Relaxed structures from a DFT study of interstitial H at the Si core of the basal 90° Shockley partial in SiC (P63mc)

They can include metastable forms and reference structures, such as a clean host or a free molecule. Learned potentials proposed many of the starting structures, and made any amorphous part.

The defect in the dipole's cell (C448HSi448, net moment 1 μB), relaxed in r2SCAN:
897
Lattice="19.5304 -20.1947 -1.4829 17.7455 20.1947 1.5496 0 0 12.3107" pbc="T T T"
C 7.014 -2.981 -0.083
Si 5.337 -2.255 -0.101
C 19.111 -17.97 -0.022
Si 20.907 -17.345 -0.027
C 20.987 -15.451 -0.005
C 15.693 -15.426 -0.003
Si 17.466 -14.802 0
Si 22.779 -14.826 0
C 17.501 -12.909 0.018
C 22.817 -12.92 0.024
Si 15.737 -12.278 0.02
Si 21.043 -12.286 0.023
Si 26.39 -12.312 0.046
C 10.428 -10.42 0.027
C 15.736 -10.399 0.036
C 21.053 -10.39 0.04
Si 13.962 -9.783 0.037
Si 19.273 -9.761 0.042
Si 24.62 -9.745 0.047
C 8.648 -7.955 0.006
Si 10.42 -7.36 0.039
C 31.82 -5.319 0.036
Si 6.937 -4.855 -0.031
Si 28.186 -4.572 0.041
C 33.752 -2.816 0.007
C 28.182 -2.598 0.015
Si 31.988 -2.153 0
C 26.4 -10.393 0.051
C 13.94 -7.904 0.053
C 19.25 -7.864 0.059
C 24.617 -7.827 0.06
C 29.975 -7.822 0.053
Si 15.695 -7.261 0.06
Si 21.022 -7.23 0.062
Si 26.401 -7.173 0.061
C 10.412 -5.511 0.062
C 15.643 -5.378 0.082
C 20.967 -5.339 0.079
C 26.387 -5.25 0.071
Si 12.139 -4.822 0.084
Si 17.39 -4.73 0.085
Si 22.737 -4.691 0.083
C 12.083 -2.936 0.13
C 17.272 -2.837 0.105
C 22.619 -2.798 0.103
Si 15.477 -2.22 0.118
Si 20.789 -2.188 0.102
Si 26.232 -2.066 0.108
C 15.247 -0.335 0.145
C 20.568 -0.305 0.116
Si 18.761 0.322 0.115
Si 10.321 -2.409 0.156
C 25.862 -0.211 0.225
Si 13.422 0.277 0.194
Si 24.057 0.37 0.155
C 9.896 -0.575 0.452
C 8.31 -0.56 1.102
Si 7.892 -2.393 1.443
C 2.938 -0.319 1.419
C 29.645 -0.194 1.366
Si 4.764 0.293 1.37
C 4.942 2.184 1.433
Si 6.78 2.768 1.44
Si 18.25 -17.334 1.519
C 23.66 -15.47 1.534
C 18.331 -15.442 1.536
Si 14.834 -14.78 1.539
Si 20.113 -14.812 1.538
Si 7.768 -7.353 1.539
C 7.781 -5.497 1.522
C 4.442 -2.877 1.451
C 31.009 -2.759 1.546
Si 2.719 -2.215 1.456
Si 34.681 -2.187 1.541
Si 29.218 -2.048 1.522
C 34.901 -0.293 1.519
Si 36.698 0.332 1.518
Si 31.431 0.383 1.466
C 31.594 2.273 1.522
Si 33.367 2.88 1.529
Si 28.167 3.018 1.54
C 6.822 4.678 1.495
Si 10.43 10.441 1.544
C 15.802 12.309 1.534
C 21.101 12.282 1.535
Si 17.587 12.93 1.53
Si 22.873 12.885 1.536
Si 12.246 12.974 1.533
C 17.649 14.823 1.511
C 22.911 14.762 1.513
Si 14.108 15.482 1.511
Si 19.44 15.45 1.505
C 19.562 17.348 1.475
Si 17.82 17.994 1.479
C 14.857 -12.898 1.556
C 20.153 -12.913 1.558
C 25.49 -12.943 1.577
Si 13.091 -12.277 1.558
Si 18.384 -12.284 1.56
Si 23.714 -12.293 1.568
C 13.087 -10.41 1.572
C 18.389 -10.395 1.577
C 23.726 -10.387 1.582
Si 11.313 -9.811 1.569
Si 16.613 -9.767 1.579
Si 21.943 -9.753 1.582
Si 27.292 -9.744 1.593
C 11.302 -7.949 1.578
C 16.587 -7.878 1.596
C 21.928 -7.85 1.598
C 27.298 -7.815 1.598
Si 13.053 -7.302 1.594
Si 18.351 -7.244 1.6
Si 23.707 -7.207 1.601
Si 29.082 -7.167 1.591
C 13.018 -5.428 1.619
C 18.293 -5.357 1.619
C 23.666 -5.309 1.616
C 29.097 -5.233 1.582
Si 9.543 -4.92 1.602
Si 14.751 -4.755 1.626
Si 20.051 -4.715 1.621
Si 30.93 -4.659 1.571
Si 25.446 -4.641 1.617
C 19.928 -2.823 1.637
C 25.352 -2.742 1.642
Si 18.119 -2.203 1.643
Si 23.484 -2.155 1.644
C 10.508 2.085 1.648
C 15.931 2.201 1.643
C 21.242 2.23 1.63
C 26.43 2.387 1.626
Si 12.301 2.769 1.645
Si 17.693 2.837 1.63
Si 22.981 2.876 1.627
C 12.235 4.673 1.602
C 17.61 4.726 1.604
C 22.917 4.76 1.601
C 28.178 4.866 1.551
Si 8.627 5.289 1.561
Si 14.018 5.332 1.6
Si 19.374 5.365 1.599
Si 24.661 5.428 1.59
Si 29.949 5.447 1.551
C 8.637 7.222 1.555
C 13.991 7.24 1.577
C 19.337 7.258 1.579
C 24.641 7.298 1.577
C 29.954 7.316 1.566
Si 12.204 7.866 1.569
Si 17.557 7.879 1.576
Si 22.867 7.893 1.576
Si 28.179 7.917 1.569
C 12.207 9.779 1.551
C 17.55 9.77 1.557
C 22.856 9.765 1.562
Si 15.777 10.407 1.552
Si 21.089 10.396 1.556
Si 26.397 10.377 1.567
C 9.559 -3.089 1.666
C 14.649 -2.862 1.656
Si 12.866 -2.262 1.679
C 17.907 -0.318 1.653
C 23.214 -0.278 1.677
Si 16.097 0.308 1.672
Si 21.41 0.338 1.655
C 12.574 -0.379 1.76
Si 26.628 0.54 1.837
Si 10.703 0.185 1.891
Si 7.494 0.206 2.749
C 5.624 -0.36 2.879
Si 28.83 0.545 2.855
Si 6.937 -4.855 3.046
C 7.014 -2.981 2.995
Si 5.337 -2.255 2.977
C 32.246 -0.264 3.02
Si 2.081 0.321 2.968
Si 34.045 0.347 3.048
C 7.686 2.105 2.969
C 2.246 2.213 2.99
Si 4.06 2.827 2.981
Si 5.932 5.334 3.036
C 20.293 14.806 3.048
Si 22.073 15.421 3.044
Si 16.784 15.464 3.047
C 16.905 17.361 3.024
C 19.108 -17.971 3.055
Si 20.906 -17.346 3.05
C 20.987 -15.451 3.072
C 15.69 -15.428 3.075
Si 17.464 -14.804 3.078
Si 22.779 -14.826 3.077
C 17.5 -12.91 3.096
C 22.816 -12.92 3.101
Si 15.736 -12.28 3.098
Si 21.043 -12.286 3.101
Si 26.39 -12.312 3.123
C 10.428 -10.422 3.105
C 15.736 -10.4 3.114
C 21.053 -10.391 3.118
C 26.4 -10.393 3.128
Si 13.962 -9.784 3.115
Si 19.272 -9.761 3.119
Si 24.62 -9.745 3.125
C 8.648 -7.955 3.084
C 13.94 -7.904 3.131
C 19.25 -7.864 3.136
C 24.616 -7.828 3.138
C 29.974 -7.821 3.132
Si 10.42 -7.36 3.117
Si 15.695 -7.261 3.138
Si 21.021 -7.231 3.139
Si 26.4 -7.174 3.139
C 10.412 -5.511 3.14
C 26.384 -5.253 3.149
C 31.817 -5.316 3.113
Si 28.181 -4.57 3.117
C 33.743 -2.812 3.083
C 28.17 -2.596 3.091
Si 31.974 -2.15 3.075
C 34.21 2.238 3.067
C 29.007 2.392 3.062
Si 9.544 2.693 3.139
Si 30.768 2.938 3.066
C 9.528 4.628 3.118
C 14.932 4.71 3.144
C 20.269 4.738 3.141
C 25.542 4.828 3.131
C 30.812 4.812 3.086
Si 11.319 5.298 3.132
Si 16.706 5.353 3.139
Si 22.024 5.382 3.135
Si 27.299 5.46 3.099
C 11.31 7.222 3.11
C 16.669 7.252 3.117
C 21.993 7.268 3.117
C 27.294 7.321 3.106
Si 9.531 7.868 3.095
Si 14.883 7.873 3.113
Si 20.217 7.883 3.115
Si 25.519 7.909 3.112
C 9.538 9.792 3.084
C 14.882 9.772 3.094
C 20.207 9.767 3.097
C 25.511 9.77 3.106
Si 13.106 10.417 3.088
Si 18.438 10.403 3.092
Si 23.738 10.384 3.098
C 13.129 12.328 3.074
C 18.459 12.298 3.073
C 23.74 12.257 3.08
Si 14.923 12.943 3.07
Si 20.236 12.917 3.07
C 14.982 14.839 3.053
C 15.643 -5.378 3.16
C 20.966 -5.34 3.156
Si 12.139 -4.822 3.161
Si 17.39 -4.729 3.162
Si 22.735 -4.693 3.158
C 12.084 -2.936 3.208
C 17.273 -2.836 3.182
C 22.612 -2.801 3.175
Si 10.321 -2.409 3.233
Si 15.478 -2.22 3.196
Si 20.783 -2.187 3.176
Si 26.217 -2.073 3.187
C 15.249 -0.335 3.222
C 20.551 -0.305 3.182
Si 18.753 0.322 3.187
Si 24.023 0.369 3.233
C 13.241 2.17 3.196
C 18.595 2.215 3.17
C 23.857 2.261 3.172
Si 15.014 2.818 3.178
Si 20.346 2.852 3.163
Si 25.564 2.966 3.159
C 25.816 -0.222 3.323
Si 13.423 0.278 3.272
C 9.897 -0.575 3.53
C 8.311 -0.56 4.179
C 29.614 -0.19 4.447
Si 4.764 0.292 4.447
C 4.442 -2.877 4.528
Si 7.892 -2.393 4.521
Si 2.719 -2.215 4.534
C 2.939 -0.319 4.497
Si 31.409 0.384 4.543
C 4.942 2.184 4.511
Si 6.78 2.768 4.518
C 18.018 19.89 4.537
Si 18.249 -17.334 4.596
C 23.66 -15.47 4.612
C 18.331 -15.442 4.613
Si 14.831 -14.783 4.617
Si 20.113 -14.812 4.615
C 14.855 -12.9 4.634
C 20.153 -12.913 4.636
Si 13.09 -12.279 4.636
Si 18.384 -12.284 4.638
Si 23.714 -12.293 4.646
C 13.087 -10.412 4.65
Si 11.313 -9.812 4.646
Si 7.768 -7.354 4.617
C 7.781 -5.498 4.6
Si 30.927 -4.657 4.649
C 31.001 -2.757 4.624
Si 34.677 -2.186 4.616
Si 29.207 -2.045 4.599
C 34.888 -0.293 4.589
Si 36.691 0.332 4.592
C 31.586 2.271 4.6
Si 33.361 2.879 4.607
Si 28.161 3.007 4.619
C 6.822 4.678 4.573
C 28.176 4.858 4.631
Si 8.627 5.289 4.639
Si 29.946 5.442 4.629
C 8.637 7.222 4.633
C 29.953 7.312 4.644
Si 12.203 7.866 4.647
Si 28.179 7.914 4.647
C 12.207 9.779 4.629
C 17.55 9.77 4.634
C 22.856 9.765 4.639
Si 10.43 10.442 4.622
Si 15.777 10.407 4.63
Si 21.089 10.396 4.633
Si 26.397 10.376 4.644
C 15.802 12.309 4.611
C 21.101 12.282 4.613
Si 17.587 12.93 4.608
Si 22.873 12.885 4.614
Si 12.244 12.976 4.61
C 17.649 14.823 4.589
C 22.911 14.761 4.591
Si 14.104 15.485 4.588
Si 19.439 15.451 4.582
C 19.561 17.348 4.553
Si 17.819 17.994 4.557
C 25.49 -12.943 4.655
C 18.389 -10.395 4.655
C 23.726 -10.387 4.66
Si 16.613 -9.767 4.656
Si 21.943 -9.754 4.66
Si 27.292 -9.743 4.671
C 11.302 -7.95 4.656
C 16.588 -7.878 4.674
C 21.927 -7.85 4.676
C 27.297 -7.814 4.676
Si 13.053 -7.301 4.671
Si 18.351 -7.244 4.678
Si 23.706 -7.208 4.679
Si 29.08 -7.165 4.669
C 13.018 -5.428 4.696
C 18.293 -5.356 4.697
C 23.662 -5.309 4.694
C 29.093 -5.228 4.66
Si 9.543 -4.92 4.68
Si 14.751 -4.754 4.704
Si 20.051 -4.714 4.699
Si 25.442 -4.645 4.694
C 9.559 -3.089 4.744
C 14.65 -2.861 4.734
C 19.929 -2.821 4.717
C 25.337 -2.75 4.716
Si 18.12 -2.202 4.722
Si 23.467 -2.156 4.717
C 17.909 -0.316 4.733
C 23.153 -0.283 4.735
Si 21.377 0.338 4.722
C 10.508 2.085 4.725
C 15.931 2.201 4.721
C 21.231 2.231 4.704
C 26.421 2.385 4.701
Si 12.301 2.769 4.722
Si 17.693 2.837 4.708
Si 22.968 2.881 4.699
C 12.235 4.673 4.68
C 17.61 4.726 4.682
C 22.913 4.763 4.676
Si 14.018 5.332 4.678
Si 19.374 5.365 4.677
Si 24.657 5.431 4.666
C 13.991 7.24 4.655
C 19.337 7.258 4.657
C 24.64 7.3 4.654
Si 17.557 7.879 4.653
Si 22.866 7.893 4.654
Si 12.866 -2.262 4.756
C 12.574 -0.379 4.838
Si 16.098 0.308 4.751
Si 26.583 0.532 4.911
Si 10.704 0.185 4.969
Si 7.494 0.206 5.827
C 5.624 -0.361 5.957
Si 2.08 0.321 6.044
Si 28.81 0.524 5.969
C 7.687 2.105 6.047
C 19.11 -17.97 6.131
Si 20.907 -17.345 6.127
C 20.987 -15.451 6.15
Si 6.937 -4.855 6.124
C 7.014 -2.981 6.073
Si 5.337 -2.255 6.055
C 32.24 -0.264 6.094
Si 34.042 0.347 6.123
C 2.246 2.213 6.066
C 34.209 2.238 6.143
C 28.998 2.375 6.145
Si 4.059 2.827 6.058
Si 30.762 2.93 6.146
Si 5.932 5.334 6.113
Si 14.922 12.944 6.147
Si 20.236 12.917 6.148
C 14.98 14.84 6.13
C 20.293 14.806 6.126
Si 22.073 15.42 6.121
Si 16.783 15.464 6.124
C 16.902 17.362 6.101
C 15.692 -15.427 6.153
Si 17.465 -14.803 6.155
Si 22.779 -14.826 6.155
C 17.5 -12.909 6.173
C 22.817 -12.92 6.179
Si 15.736 -12.28 6.175
Si 21.043 -12.286 6.178
Si 26.39 -12.311 6.201
C 10.428 -10.422 6.182
C 15.736 -10.4 6.191
C 21.053 -10.39 6.195
C 26.4 -10.393 6.206
Si 13.962 -9.783 6.191
Si 19.273 -9.76 6.197
Si 24.62 -9.745 6.203
C 8.648 -7.956 6.162
C 13.941 -7.904 6.208
C 19.25 -7.864 6.214
C 24.616 -7.827 6.215
C 29.974 -7.821 6.208
Si 10.42 -7.36 6.194
Si 15.695 -7.261 6.215
Si 21.022 -7.23 6.217
Si 26.4 -7.172 6.217
C 10.412 -5.511 6.217
C 15.643 -5.377 6.238
C 20.966 -5.338 6.235
C 31.817 -5.316 6.189
C 26.383 -5.249 6.227
Si 12.139 -4.822 6.239
Si 17.39 -4.729 6.24
Si 22.735 -4.691 6.238
Si 28.178 -4.563 6.198
C 33.742 -2.812 6.16
C 28.165 -2.577 6.175
Si 31.973 -2.151 6.151
C 23.84 2.265 6.241
Si 9.544 2.693 6.216
Si 20.345 2.852 6.243
Si 25.548 2.975 6.226
C 9.528 4.627 6.196
C 14.932 4.71 6.222
C 20.269 4.738 6.22
C 25.536 4.832 6.206
C 30.808 4.805 6.165
Si 11.319 5.298 6.209
Si 16.706 5.353 6.217
Si 22.024 5.382 6.214
Si 27.297 5.454 6.178
C 11.31 7.222 6.187
C 16.67 7.252 6.195
C 21.993 7.267 6.196
C 27.294 7.316 6.185
Si 9.531 7.868 6.172
Si 14.883 7.873 6.191
Si 20.217 7.883 6.193
Si 25.518 7.907 6.191
C 9.537 9.792 6.161
C 14.882 9.772 6.171
C 20.207 9.766 6.175
C 25.511 9.768 6.184
Si 13.105 10.417 6.166
Si 18.438 10.403 6.17
Si 23.738 10.383 6.176
C 13.129 12.329 6.151
C 18.459 12.298 6.15
C 23.74 12.256 6.158
C 12.084 -2.936 6.285
C 17.274 -2.836 6.261
C 22.613 -2.797 6.259
Si 10.321 -2.409 6.311
Si 15.478 -2.22 6.274
Si 20.783 -2.185 6.258
Si 26.189 -2.069 6.256
C 15.249 -0.335 6.301
C 20.555 -0.302 6.271
C 25.681 -0.231 6.329
Si 13.423 0.278 6.35
Si 18.754 0.323 6.271
Si 23.945 0.369 6.273
C 13.241 2.17 6.274
C 18.594 2.215 6.25
Si 15.014 2.818 6.256
C 9.897 -0.575 6.607
C 8.31 -0.56 7.257
Si 4.764 0.293 7.524
C 4.441 -2.877 7.606
Si 7.892 -2.393 7.598
Si 2.719 -2.215 7.611
C 2.937 -0.319 7.573
C 29.658 -0.184 7.575
Si 31.441 0.383 7.638
C 4.942 2.184 7.588
Si 6.78 2.768 7.595
C 19.561 17.348 7.63
Si 17.818 17.995 7.633
C 18.016 19.89 7.61
Si 18.254 -17.333 7.674
C 23.66 -15.47 7.689
C 18.333 -15.441 7.691
Si 14.835 -14.781 7.695
Si 20.114 -14.812 7.693
C 14.857 -12.898 7.712
C 20.153 -12.913 7.713
C 25.49 -12.943 7.733
Si 13.09 -12.278 7.713
Si 18.385 -12.283 7.715
Si 23.714 -12.293 7.723
C 13.087 -10.411 7.726
C 18.389 -10.395 7.732
C 23.726 -10.387 7.738
Si 11.313 -9.811 7.724
Si 16.613 -9.767 7.734
Si 21.943 -9.753 7.738
Si 27.292 -9.743 7.748
C 11.302 -7.949 7.733
Si 7.768 -7.353 7.694
Si 13.053 -7.301 7.748
Si 29.081 -7.165 7.746
C 7.781 -5.497 7.678
C 29.095 -5.227 7.736
Si 30.931 -4.659 7.726
C 31.01 -2.76 7.703
Si 34.679 -2.187 7.693
Si 29.222 -2.045 7.69
C 34.894 -0.293 7.662
H 27.754 0.137 7.666
Si 36.694 0.332 7.667
C 31.593 2.273 7.68
Si 33.367 2.881 7.686
Si 28.154 2.987 7.696
C 6.822 4.678 7.651
C 28.172 4.843 7.712
Si 8.627 5.289 7.716
Si 24.658 5.429 7.747
Si 29.943 5.437 7.707
C 8.637 7.222 7.71
C 13.991 7.24 7.732
C 19.337 7.257 7.735
C 24.64 7.298 7.733
C 29.951 7.309 7.722
Si 12.203 7.866 7.724
Si 17.557 7.879 7.731
Si 22.867 7.893 7.732
Si 28.178 7.915 7.724
C 12.206 9.78 7.707
C 17.55 9.77 7.712
C 22.856 9.764 7.717
Si 10.43 10.442 7.7
Si 15.777 10.407 7.707
Si 21.089 10.395 7.711
Si 26.397 10.376 7.722
C 15.802 12.309 7.688
C 21.101 12.282 7.691
Si 17.587 12.93 7.685
Si 22.873 12.885 7.692
Si 12.244 12.976 7.687
C 17.649 14.823 7.666
C 22.911 14.761 7.669
Si 14.104 15.485 7.665
Si 19.439 15.45 7.66
C 16.588 -7.877 7.751
C 21.928 -7.849 7.753
C 27.297 -7.813 7.753
Si 18.351 -7.244 7.756
Si 23.707 -7.206 7.757
C 13.018 -5.427 7.774
C 18.293 -5.356 7.775
C 23.665 -5.306 7.772
Si 9.543 -4.92 7.758
Si 14.751 -4.754 7.781
Si 20.052 -4.713 7.778
Si 25.445 -4.64 7.775
C 9.559 -3.089 7.821
C 14.65 -2.861 7.811
C 19.929 -2.82 7.797
C 25.344 -2.74 7.802
Si 12.866 -2.262 7.834
Si 18.12 -2.202 7.801
Si 23.474 -2.151 7.802
C 17.91 -0.317 7.814
C 23.181 -0.274 7.841
Si 16.099 0.308 7.831
Si 21.39 0.339 7.818
Si 26.379 0.546 7.848
C 10.508 2.085 7.803
C 15.932 2.201 7.8
C 21.235 2.23 7.787
C 26.403 2.388 7.769
Si 12.301 2.769 7.8
Si 17.694 2.837 7.787
Si 22.971 2.879 7.782
C 12.235 4.673 7.758
C 17.61 4.726 7.761
C 22.914 4.762 7.757
Si 14.018 5.332 7.755
Si 19.375 5.365 7.756
C 12.574 -0.379 7.916
Si 10.704 0.185 8.046
Si 7.494 0.206 8.905
C 5.623 -0.36 9.034
Si 5.337 -2.255 9.132
Si 2.08 0.321 9.122
C 7.686 2.105 9.124
C 2.246 2.213 9.144
Si 4.06 2.827 9.136
C 19.112 -17.97 9.21
Si 20.908 -17.345 9.206
C 20.988 -15.45 9.228
C 15.695 -15.425 9.231
Si 17.467 -14.801 9.233
Si 22.78 -14.825 9.232
C 8.648 -7.955 9.239
Si 6.937 -4.855 9.202
C 7.014 -2.981 9.15
C 33.751 -2.816 9.238
Si 31.986 -2.152 9.231
C 32.279 -0.267 9.178
Si 34.063 0.346 9.203
Si 28.972 0.532 9.171
C 34.216 2.238 9.221
C 29.003 2.38 9.228
Si 30.776 2.937 9.224
C 30.812 4.809 9.243
Si 5.932 5.334 9.191
Si 9.531 7.868 9.25
C 9.537 9.792 9.239
C 14.882 9.772 9.249
Si 13.106 10.417 9.243
Si 18.438 10.403 9.248
C 13.129 12.328 9.227
C 18.459 12.298 9.227
C 23.74 12.256 9.236
Si 14.923 12.943 9.224
Si 20.236 12.917 9.225
C 14.981 14.839 9.206
C 20.293 14.806 9.203
Si 22.073 15.421 9.199
Si 16.784 15.464 9.201
C 16.904 17.361 9.178
C 17.501 -12.908 9.251
C 22.817 -12.92 9.257
Si 15.737 -12.279 9.253
Si 21.044 -12.285 9.256
Si 26.39 -12.311 9.279
C 10.428 -10.42 9.259
C 15.736 -10.399 9.269
C 21.053 -10.39 9.273
C 26.4 -10.393 9.284
Si 13.962 -9.783 9.269
Si 19.273 -9.76 9.274
Si 24.621 -9.744 9.28
C 13.94 -7.904 9.285
C 19.25 -7.864 9.292
C 24.617 -7.826 9.293
C 29.975 -7.822 9.285
Si 10.42 -7.36 9.272
Si 15.695 -7.261 9.293
Si 21.022 -7.23 9.295
Si 26.401 -7.171 9.295
C 10.412 -5.511 9.295
C 15.643 -5.378 9.316
C 20.967 -5.338 9.312
C 31.82 -5.319 9.266
C 26.387 -5.248 9.305
Si 12.139 -4.822 9.317
Si 17.39 -4.729 9.318
Si 22.736 -4.69 9.317
Si 28.186 -4.567 9.276
C 17.273 -2.837 9.339
C 22.615 -2.797 9.34
C 28.183 -2.586 9.255
Si 20.786 -2.187 9.338
Si 26.229 -2.065 9.334
C 18.597 2.215 9.33
C 23.856 2.262 9.326
Si 9.544 2.693 9.294
Si 15.014 2.818 9.334
Si 20.348 2.852 9.323
Si 25.56 2.971 9.321
C 9.528 4.628 9.273
C 14.932 4.71 9.3
C 20.27 4.738 9.299
C 25.541 4.83 9.287
Si 11.319 5.298 9.287
Si 16.706 5.353 9.295
Si 22.026 5.382 9.294
Si 27.298 5.459 9.255
C 11.31 7.222 9.265
C 16.669 7.252 9.273
C 21.993 7.267 9.274
C 27.294 7.32 9.261
Si 14.883 7.873 9.268
Si 20.218 7.883 9.271
Si 25.518 7.909 9.268
C 20.207 9.766 9.253
C 25.511 9.769 9.262
Si 23.738 10.383 9.254
C 12.083 -2.936 9.363
Si 10.321 -2.409 9.389
Si 15.478 -2.22 9.352
C 15.249 -0.335 9.379
C 20.561 -0.304 9.356
C 25.837 -0.207 9.443
Si 13.423 0.278 9.428
Si 18.758 0.322 9.352
Si 24.022 0.372 9.39
C 13.241 2.17 9.351
C 9.896 -0.575 9.685
C 8.31 -0.56 10.335
Si 4.763 0.293 10.602
C 4.441 -2.877 10.684
Si 7.892 -2.393 10.676
Si 2.719 -2.215 10.689
C 2.937 -0.319 10.652
C 34.902 -0.293 10.747
C 29.74 -0.214 10.668
Si 36.699 0.332 10.748
Si 31.487 0.381 10.723
C 4.942 2.184 10.666
Si 6.78 2.768 10.673
C 6.822 4.678 10.728
C 17.649 14.823 10.743
C 22.911 14.762 10.746
Si 14.107 15.482 10.743
Si 19.439 15.451 10.737
C 19.561 17.348 10.707
Si 17.819 17.994 10.711
C 18.016 19.891 10.688
Si 18.254 -17.332 10.752
C 23.66 -15.47 10.767
C 18.333 -15.441 10.769
Si 14.836 -14.778 10.773
Si 20.114 -14.811 10.771
C 14.858 -12.896 10.789
C 20.153 -12.912 10.791
C 25.49 -12.943 10.81
Si 13.092 -12.275 10.791
Si 18.385 -12.283 10.793
Si 23.714 -12.293 10.801
C 13.088 -10.409 10.805
C 18.389 -10.395 10.81
C 23.727 -10.387 10.815
Si 11.313 -9.811 10.802
Si 16.613 -9.767 10.812
Si 21.943 -9.753 10.816
Si 27.292 -9.743 10.826
C 11.302 -7.949 10.811
C 16.587 -7.877 10.829
C 21.929 -7.848 10.831
C 27.298 -7.814 10.831
Si 7.768 -7.353 10.772
Si 13.053 -7.301 10.826
Si 18.351 -7.244 10.833
Si 23.708 -7.206 10.834
Si 29.083 -7.167 10.824
C 7.781 -5.497 10.755
C 23.667 -5.306 10.85
C 29.099 -5.232 10.814
Si 9.543 -4.92 10.835
Si 30.936 -4.664 10.804
C 31.022 -2.768 10.781
Si 34.683 -2.187 10.772
Si 29.238 -2.056 10.769
C 31.602 2.273 10.758
Si 33.373 2.883 10.763
Si 28.164 3.022 10.782
C 12.235 4.673 10.835
C 17.61 4.726 10.838
C 22.917 4.76 10.835
C 28.18 4.868 10.786
Si 8.627 5.289 10.794
Si 14.018 5.332 10.833
Si 19.375 5.365 10.833
Si 24.661 5.428 10.826
Si 29.949 5.448 10.786
C 8.637 7.222 10.788
C 13.991 7.24 10.81
C 19.337 7.258 10.813
C 24.641 7.298 10.81
C 29.954 7.316 10.8
Si 12.203 7.866 10.802
Si 17.557 7.879 10.809
Si 22.867 7.893 10.81
Si 28.179 7.917 10.801
C 12.207 9.779 10.784
C 17.55 9.77 10.79
C 22.856 9.764 10.795
Si 10.43 10.441 10.777
Si 15.777 10.407 10.785
Si 21.089 10.395 10.789
Si 26.397 10.377 10.8
C 15.802 12.308 10.766
C 21.101 12.282 10.768
Si 17.587 12.93 10.763
Si 22.873 12.885 10.769
Si 12.245 12.974 10.764
C 13.018 -5.428 10.851
C 18.293 -5.357 10.853
Si 14.751 -4.755 10.859
Si 20.052 -4.714 10.855
Si 25.449 -4.637 10.851
C 9.558 -3.089 10.899
C 14.649 -2.862 10.889
C 19.929 -2.822 10.874
C 25.357 -2.736 10.875
Si 12.866 -2.262 10.911
Si 18.12 -2.203 10.878
Si 23.487 -2.156 10.879
C 17.91 -0.318 10.892
C 23.217 -0.279 10.921
Si 16.099 0.308 10.908
Si 21.411 0.339 10.893
C 10.508 2.085 10.881
C 15.932 2.201 10.877
C 21.243 2.229 10.865
C 26.432 2.391 10.854
Si 12.301 2.769 10.878
Si 17.694 2.837 10.865
Si 22.98 2.877 10.864
C 12.573 -0.379 10.993
Si 26.677 0.543 11.014
Si 10.703 0.185 11.124
Si 7.494 0.206 11.982
C 5.623 -0.36 12.112
Si 28.864 0.543 12.103
Si 2.081 0.321 12.201
C 7.686 2.105 12.202
C 2.247 2.213 12.222
Si 4.06 2.827 12.214
C 32.287 -0.268 12.268
Si 34.068 0.346 12.289
C 34.217 2.239 12.301
C 29.015 2.396 12.298
Si 30.775 2.942 12.301
C 30.816 4.815 12.319
Si 5.932 5.334 12.269
Si 27.299 5.464 12.333
C 11.31 7.222 12.343
C 27.294 7.324 12.339
Si 9.531 7.868 12.327
Si 14.883 7.873 12.346
Si 20.218 7.883 12.348
Si 25.519 7.91 12.346
C 9.538 9.792 12.316
C 14.882 9.772 12.327
C 20.207 9.766 12.33
C 25.511 9.77 12.339
Si 13.106 10.417 12.321
Si 18.438 10.403 12.325
Si 23.738 10.384 12.331
C 13.129 12.328 12.306
C 18.459 12.298 12.305
C 23.74 12.257 12.313
Si 14.923 12.943 12.302
Si 20.236 12.917 12.303
C 14.982 14.838 12.285
C 20.293 14.806 12.281
Si 22.073 15.421 12.276
Si 16.785 15.463 12.279
C 16.906 17.36 12.256
C 13.241 2.17 12.429
C 18.599 2.215 12.406
C 23.865 2.259 12.404
Si 9.544 2.693 12.372
Si 15.014 2.818 12.411
Si 20.35 2.851 12.4
Si 25.571 2.963 12.393
C 9.528 4.628 12.351
C 14.932 4.71 12.377
C 20.271 4.737 12.375
C 25.544 4.827 12.365
Si 11.319 5.298 12.364
Si 16.705 5.354 12.372
Si 22.026 5.381 12.37
C 16.669 7.252 12.351
C 21.994 7.267 12.351
C 18.018 19.891 13.769
